Relaxed structures: P21/c XeF4(100) on P63/mmc BN(0001)

2 cells of XeF4(100) on 14 of BN(0001), with [001] along [5-4-10]; the film is strained by +1.5% and −2.1% in the plane and −0.6% along its normal. The learned potential PET-MAD placed the film on the substrate, for up to three pairs of terminations. DFT then relaxed up to 6 Å on each side of the interface, with the rest of the substrate held and the rest of the film rigid, and the same atoms of each slab alone.

The interface (84 B, 80 F, 84 N and 20 Xe atoms), relaxed in r2SCAN+rVV10:
268
Lattice="-1.2511 6.5011 0 -11.2603 -2.1671 0 0 0 51.84" pbc="T T F"
N -9.993 -1.444 6.536
B -11.244 -0.722 6.537
B -8.741 -0.722 6.537
B -6.239 -0.722 6.537
N -11.244 0.723 6.536
N -8.742 0.723 6.536
N -6.239 0.723 6.536
N -3.737 0.723 6.536
N -1.235 0.723 6.536
B -9.992 1.445 6.537
B -7.49 1.445 6.537
B -4.988 1.445 6.537
B -2.486 1.445 6.537
N -9.993 2.89 6.536
N -7.49 2.89 6.536
N -4.988 2.89 6.536
N -2.486 2.89 6.536
B -11.244 3.612 6.537
B -8.741 3.612 6.537
B -6.239 3.612 6.537
B -3.737 3.612 6.537
B -1.234 3.612 6.537
N -8.742 5.057 6.536
N -6.239 5.057 6.536
N -3.737 5.057 6.536
N -1.235 5.057 6.536
B -4.988 5.779 6.537
B -2.486 5.779 6.537
B -10.019 -1.454 9.86
N -11.27 -0.732 9.86
N -8.768 -0.731 9.86
N -6.266 -0.732 9.86
B -11.27 0.713 9.86
B -8.768 0.713 9.86
B -6.265 0.713 9.86
B -3.763 0.713 9.86
B -1.261 0.713 9.86
N -10.019 1.436 9.86
N -7.517 1.436 9.86
N -5.014 1.436 9.86
N -2.512 1.436 9.86
B -10.019 2.88 9.86
B -7.516 2.88 9.86
B -5.014 2.88 9.86
B -2.512 2.88 9.86
N -11.27 3.603 9.86
N -8.768 3.603 9.86
N -6.266 3.603 9.86
N -3.763 3.603 9.86
N -1.261 3.603 9.86
B -8.768 5.047 9.86
B -6.265 5.047 9.86
B -3.763 5.047 9.86
B -1.261 5.047 9.86
N -5.014 5.77 9.86
N -2.512 5.77 9.86
N -10.009 -1.445 13.228
N -7.507 -1.445 13.228
B -11.26 -0.722 13.228
B -8.758 -0.722 13.228
B -6.256 -0.722 13.228
B -3.753 -0.722 13.228
N -11.26 0.722 13.228
N -8.758 0.722 13.228
N -6.256 0.722 13.228
N -3.753 0.722 13.228
N -1.251 0.722 13.228
B -10.009 1.445 13.228
B -7.507 1.445 13.228
B -5.005 1.445 13.228
B -2.502 1.445 13.228
N -10.009 2.889 13.228
N -7.507 2.889 13.228
N -5.005 2.889 13.228
N -2.502 2.889 13.228
B -11.26 3.612 13.228
B -8.758 3.612 13.228
B -6.256 3.612 13.228
B -3.753 3.612 13.228
B -1.251 3.612 13.228
N -6.256 5.056 13.228
N -3.753 5.056 13.228
N -1.251 5.056 13.228
B -2.502 5.779 13.228
B -10.009 -1.445 16.464
B -7.507 -1.445 16.464
N -11.26 -0.722 16.464
N -8.758 -0.722 16.464
N -6.256 -0.722 16.464
N -3.753 -0.722 16.464
B -11.26 0.722 16.464
B -8.758 0.722 16.464
B -6.256 0.722 16.464
B -3.753 0.722 16.464
B -1.251 0.722 16.464
N -10.009 1.445 16.464
N -7.507 1.445 16.464
N -5.005 1.445 16.464
N -2.502 1.445 16.464
B -10.009 2.889 16.464
B -7.507 2.889 16.464
B -5.005 2.889 16.464
B -2.502 2.889 16.464
N -11.26 3.612 16.464
N -8.758 3.612 16.464
N -6.256 3.612 16.464
N -3.753 3.612 16.464
N -1.251 3.612 16.464
B -6.256 5.056 16.464
B -3.753 5.056 16.464
B -1.251 5.056 16.464
N -2.502 5.779 16.464
N -10.001 -1.439 19.717
N -7.499 -1.44 19.714
B -11.252 -0.717 19.719
B -8.749 -0.717 19.714
B -6.248 -0.716 19.716
B -3.745 -0.717 19.722
N -11.252 0.728 19.718
N -8.75 0.728 19.714
N -6.247 0.728 19.715
N -3.745 0.728 19.723
N -1.244 0.728 19.722
B -10.001 1.45 19.715
B -7.499 1.45 19.715
B -4.996 1.45 19.72
B -2.494 1.451 19.724
N -10.001 2.895 19.716
N -7.498 2.895 19.714
N -4.996 2.895 19.721
N -2.494 2.895 19.724
B -11.253 3.618 19.718
B -8.75 3.617 19.714
B -6.247 3.618 19.718
B -3.746 3.618 19.723
B -1.243 3.617 19.722
N -6.248 5.062 19.718
N -3.745 5.062 19.724
N -1.243 5.062 19.72
B -2.494 5.785 19.723
B -9.989 -1.44 23.012
B -7.485 -1.44 23.002
N -11.239 -0.717 23.013
N -8.737 -0.717 23.018
N -6.236 -0.718 22.978
N -3.733 -0.717 23.039
B -11.241 0.727 23.009
B -8.736 0.728 22.997
B -6.236 0.726 22.988
B -3.733 0.728 23.032
B -1.229 0.728 23.024
N -9.988 1.45 23.018
N -7.486 1.448 22.96
N -4.984 1.449 23.027
N -2.481 1.449 23.033
B -9.987 2.895 23.008
B -7.485 2.892 22.994
B -4.986 2.894 23.029
B -2.48 2.894 23.027
N -11.238 3.616 23.008
N -8.736 3.616 23.011
N -6.236 3.617 23.012
N -3.733 3.615 23.045
N -1.23 3.619 22.997
B -6.236 5.062 23.013
B -3.732 5.061 23.034
B -1.231 5.062 23.011
N -2.482 5.784 23.022
F -1.69 2.948 25.742
F -6.876 5.326 25.741
F -1.274 6.391 25.746
F -7.318 1.866 25.752
F -7.919 -0.337 27.242
F -2.276 0.741 27.227
F -11.161 2.401 27.225
F -5.531 3.492 27.221
Xe -8.197 1.601 27.469
Xe -2.568 2.672 27.456
Xe -11.611 4.301 27.45
Xe -5.973 5.391 27.457
F -10.815 -0.291 27.57
F -5.186 0.797 27.571
F -8.483 3.546 27.577
F -2.846 4.618 27.567
F -9.112 1.348 29.202
F -3.475 2.422 29.191
F -10.658 4.402 29.177
F -5.03 5.482 29.189
F -6.812 -0.399 29.787
F -1.179 0.685 29.789
F -6.524 3.032 29.793
F -0.902 4.118 29.795
F -10.671 0.123 31.234
F -5.041 1.207 31.234
F -8.74 3.861 31.255
F -3.11 4.944 31.255
Xe -7.739 -0.702 31.494
Xe -2.108 0.382 31.494
Xe -11.172 2.011 31.494
Xe -5.542 3.095 31.494
F -7.992 1.238 31.735
F -2.361 2.321 31.735
F -11.656 3.904 31.753
F -6.026 4.987 31.753
F -8.658 -1.018 33.21
F -3.028 0.065 33.21
F -10.181 2.025 33.202
F -4.55 3.109 33.202
F -6.051 0.532 33.786
F -0.421 1.615 33.786
F -7.565 3.584 33.791
F -1.934 4.668 33.791
F -11.434 4.088 35.233
F -5.804 5.171 35.233
F -8.252 1.324 35.254
F -2.621 2.408 35.254
Xe -10.684 -0.526 35.493
Xe -5.054 0.558 35.493
Xe -8.502 3.263 35.493
Xe -2.872 4.346 35.493
F -7.503 -1.299 35.734
F -1.873 -0.215 35.734
F -11.168 1.367 35.752
F -5.538 2.45 35.752
F -9.692 -0.511 37.201
F -4.062 0.572 37.201
F -9.421 2.946 37.209
F -3.791 4.03 37.209
F -7.076 1.048 37.79
F -1.446 2.131 37.79
F -6.814 4.496 37.785
F -1.184 5.58 37.785
F -10.946 1.551 39.232
F -5.316 2.635 39.232
F -7.763 -1.213 39.253
F -2.133 -0.129 39.253
Xe -8.013 0.726 39.493
Xe -2.383 1.81 39.493
Xe -11.447 3.439 39.492
Xe -5.817 4.522 39.492
F -8.266 2.665 39.733
F -2.636 3.749 39.733
F -10.68 -1.17 39.751
F -5.05 -0.086 39.751
F -8.919 0.424 41.23
F -3.289 1.507 41.23
F -10.499 3.471 41.23
F -4.869 4.554 41.23
F -11.783 0.841 41.735
F -6.153 1.925 41.735
F -7.991 4.891 41.743
F -2.361 5.974 41.743
F -10.537 -1.158 43.3
F -4.907 -0.074 43.3
F -8.442 2.611 43.341
F -2.812 3.695 43.341
Xe -10.974 0.76 43.537
Xe -5.344 1.844 43.537
Xe -8.738 4.561 43.545
Xe -3.108 5.644 43.545
F -7.795 0.001 43.827
F -2.165 1.085 43.827
F -11.408 2.672 43.854
F -5.778 3.755 43.854
F -10.245 0.644 45.351
F -4.615 1.728 45.351
F -9.419 4.232 45.353
F -3.789 5.315 45.353

The strained slab of P21/c XeF4(100) alone (80 F and 20 Xe atoms), relaxed in r2SCAN+rVV10:
100
Lattice="-1.2511 6.5011 0 -11.2603 -2.1671 0 0 0 33.6" pbc="T T F"
F -11.212 -2.028 6.988
F -5.577 -0.95 6.987
F -7.442 2.042 6.978
F -1.81 3.128 6.978
F -7.909 -0.18 8.507
F -2.277 0.904 8.509
F -11.21 2.557 8.496
F -5.585 3.638 8.499
Xe -8.216 1.749 8.733
Xe -2.586 2.833 8.732
Xe -11.636 4.462 8.743
Xe -6.008 5.543 8.744
F -10.821 -0.129 8.927
F -5.191 0.953 8.932
F -8.523 3.687 8.896
F -2.89 4.772 8.895
F -9.032 1.442 10.496
F -3.406 2.523 10.493
F -10.766 4.451 10.508
F -5.133 5.537 10.507
F -6.824 -0.575 11.082
F -1.193 0.508 11.081
F -6.467 2.879 11.086
F -0.837 3.963 11.086
F -10.646 -0.063 12.543
F -5.016 1.021 12.543
F -8.715 3.675 12.564
F -3.084 4.758 12.564
Xe -7.714 -0.888 12.803
Xe -2.083 0.196 12.803
Xe -11.147 1.825 12.803
Xe -5.517 2.909 12.803
F -7.966 1.052 13.044
F -2.336 2.135 13.044
F -11.631 3.718 13.062
F -6.001 4.801 13.062
F -8.633 -1.204 14.519
F -3.003 -0.121 14.519
F -10.155 1.839 14.511
F -4.525 2.923 14.511
F -6.026 0.346 15.095
F -0.395 1.429 15.095
F -7.539 3.398 15.1
F -1.909 4.482 15.1
F -11.409 3.902 16.542
F -5.779 4.985 16.542
F -8.226 1.138 16.563
F -2.596 2.221 16.563
Xe -10.659 -0.712 16.802
Xe -5.029 0.372 16.802
Xe -8.476 3.076 16.802
Xe -2.846 4.16 16.802
F -8.729 5.016 17.043
F -3.099 6.1 17.043
F -11.143 1.181 17.061
F -5.513 2.264 17.061
F -9.667 -0.697 18.51
F -4.037 0.386 18.51
F -9.396 2.76 18.518
F -3.766 3.844 18.518
F -7.051 0.862 19.099
F -1.421 1.945 19.099
F -6.789 4.31 19.094
F -1.159 5.394 19.094
F -10.921 1.365 20.541
F -5.29 2.449 20.541
F -7.738 -1.399 20.562
F -2.108 -0.315 20.562
Xe -7.988 0.54 20.802
Xe -2.358 1.623 20.802
Xe -11.422 3.253 20.801
Xe -5.792 4.336 20.801
F -8.241 2.479 21.042
F -2.611 3.563 21.042
F -10.655 -1.356 21.061
F -5.025 -0.272 21.061
F -8.894 0.238 22.539
F -3.264 1.321 22.539
F -10.474 3.285 22.54
F -4.844 4.368 22.54
F -11.758 0.655 23.044
F -6.128 1.739 23.044
F -7.966 4.705 23.052
F -2.336 5.788 23.052
F -10.512 -1.344 24.609
F -4.882 -0.261 24.609
F -8.417 2.425 24.65
F -2.787 3.509 24.65
Xe -10.949 0.574 24.846
Xe -5.319 1.657 24.846
Xe -8.713 4.375 24.854
Xe -3.083 5.458 24.854
F -7.77 -0.185 25.136
F -2.14 0.898 25.136
F -11.383 2.486 25.163
F -5.753 3.569 25.163
F -10.22 0.458 26.66
F -4.59 1.542 26.66
F -9.394 4.046 26.662
F -3.764 5.129 26.662
